Relaxed structures: MgCuInTe3

In MgCuInTe3, a fraction x of the Te atoms was replaced by S. Every composition used one cell of 6 atoms with 3 of these sites, and the atoms and the lattice relaxed.

MgCuInTe3 (Cm), relaxed in HISS (our DFT code):
{"group": "Cm", "cell": {"a": 14.789, "b": 4.46, "c": 6.302, "beta": 115.17}, "sites": [["Cu", "2a", 0.0008, 0, 0.9997], ["In", "2a", 0.1641, 0.5, 0.6374], ["Mg", "2a", 0.339, 0, 0.3245], ["Te", "2a", 0.0005, 0.5, 0.2112], ["Te", "2a", 0.1597, 0, 0.9078], ["Te", "2a", 0.3428, 0.5, 0.5922]]}

MgCuInTe3 (Cm), relaxed in LDA (CP2K):
{"group": "Cm", "cell": {"a": 14.657, "b": 4.413, "c": 6.243, "beta": 115.14}, "sites": [["Cu", "2a", 0.0009, 0, 0.0011], ["In", "2a", 0.1643, 0.5, 0.6376], ["Mg", "2a", 0.3386, 0, 0.3217], ["Te", "2a", 0.0001, 0.5, 0.2023], ["Te", "2a", 0.1561, 0, 0.9108], ["Te", "2a", 0.3468, 0.5, 0.5991]]}

MgCuInTe2S (Cm), relaxed in PBEsol (our DFT code):
{"group": "Cm", "cell": {"a": 14.089, "b": 4.266, "c": 6.015, "beta": 114.6}, "sites": [["Cu", "2a", 0.0199, 0, 0.9998], ["In", "2a", 0.1619, 0.5, 0.6659], ["Mg", "2a", 0.3189, 0, 0.2896], ["S", "2a", 0.159, 0, 0.9067], ["Te", "2a", 0.3472, 0.5, 0.6034], ["Te", "2a", 0.5, 0, 0.2075]]}

MgCuInTe2S (Cm), relaxed in HISS (our DFT code):
{"group": "Cm", "cell": {"a": 14.192, "b": 4.268, "c": 6.054, "beta": 114.7}, "sites": [["Cu", "2a", 0.0198, 0, 0.9992], ["In", "2a", 0.162, 0.5, 0.6651], ["Mg", "2a", 0.3194, 0, 0.2898], ["S", "2a", 0.1625, 0, 0.9033], ["Te", "2a", 0.0006, 0.5, 0.2179], ["Te", "2a", 0.3427, 0.5, 0.5975]]}

MgCuInTe2S (Cm), relaxed in LDA (CP2K):
{"group": "Cm", "cell": {"a": 14.024, "b": 4.251, "c": 5.985, "beta": 114.51}, "sites": [["Cu", "2a", 0.02, 0, 0.9984], ["In", "2a", 0.1614, 0.5, 0.6664], ["Mg", "2a", 0.3199, 0, 0.2916], ["S", "2a", 0.1584, 0, 0.9055], ["Te", "2a", 0.0005, 0.5, 0.207], ["Te", "2a", 0.3468, 0.5, 0.604]]}

MgCuInTeS2 (Cm), relaxed in PBEsol (our DFT code):
{"group": "Cm", "cell": {"a": 13.467, "b": 4.11, "c": 5.811, "beta": 115.2}, "sites": [["Cu", "2a", 0.0036, 0, 0.0582], ["In", "2a", 0.1732, 0.5, 0.6778], ["Mg", "2a", 0.3272, 0, 0.3093], ["S", "2a", 0.1652, 0, 0.4111], ["S", "2a", 0.3412, 0.5, 0.0923], ["Te", "2a", 0.4964, 0, 0.7924]]}

MgCuInTeS2 (Cm), relaxed in HISS (our DFT code):
{"group": "Cm", "cell": {"a": 13.589, "b": 4.111, "c": 5.833, "beta": 115.19}, "sites": [["Cu", "2a", 0.0036, 0, 0.0565], ["In", "2a", 0.1733, 0.5, 0.6792], ["Mg", "2a", 0.3266, 0, 0.3097], ["S", "2a", 0.1693, 0, 0.4235], ["S", "2a", 0.3365, 0.5, 0.0891], ["Te", "2a", 0.4976, 0, 0.7829]]}

MgCuInS3 (Cm), relaxed in PBEsol (our DFT code):
{"group": "Cm", "cell": {"a": 13.021, "b": 3.944, "c": 5.5, "beta": 114.9}, "sites": [["Cu", "2a", 0.4992, 0.5, 0.0007], ["In", "2a", 0.1639, 0.5, 0.6897], ["Mg", "2a", 0.3408, 0, 0.3558], ["S", "2a", 0.1595, 0, 0.4032], ["S", "2a", 0.3441, 0.5, 0.098], ["S", "2a", 0.4994, 0, 0.7936]]}

MgCuInS3 (Cm), relaxed in HISS (our DFT code):
{"group": "Cm", "cell": {"a": 13.089, "b": 3.968, "c": 5.535, "beta": 114.94}, "sites": [["Cu", "2a", 0.4988, 0.5, 0.0003], ["In", "2a", 0.1643, 0.5, 0.6894], ["Mg", "2a", 0.3405, 0, 0.3539], ["S", "2a", 0.0002, 0.5, 0.7824], ["S", "2a", 0.1638, 0, 0.4175], ["S", "2a", 0.3393, 0.5, 0.0975]]}

MgCuInS3 (Cm), relaxed in LDA (CP2K):
{"group": "Cm", "cell": {"a": 12.953, "b": 3.92, "c": 5.475, "beta": 114.9}, "sites": [["Cu", "2a", 0.4997, 0.5, 0.001], ["In", "2a", 0.1635, 0.5, 0.6893], ["Mg", "2a", 0.3412, 0, 0.3563], ["S", "2a", 0.158, 0, 0.4019], ["S", "2a", 0.3446, 0.5, 0.0953], ["S", "2a", 0.4999, 0, 0.7973]]}
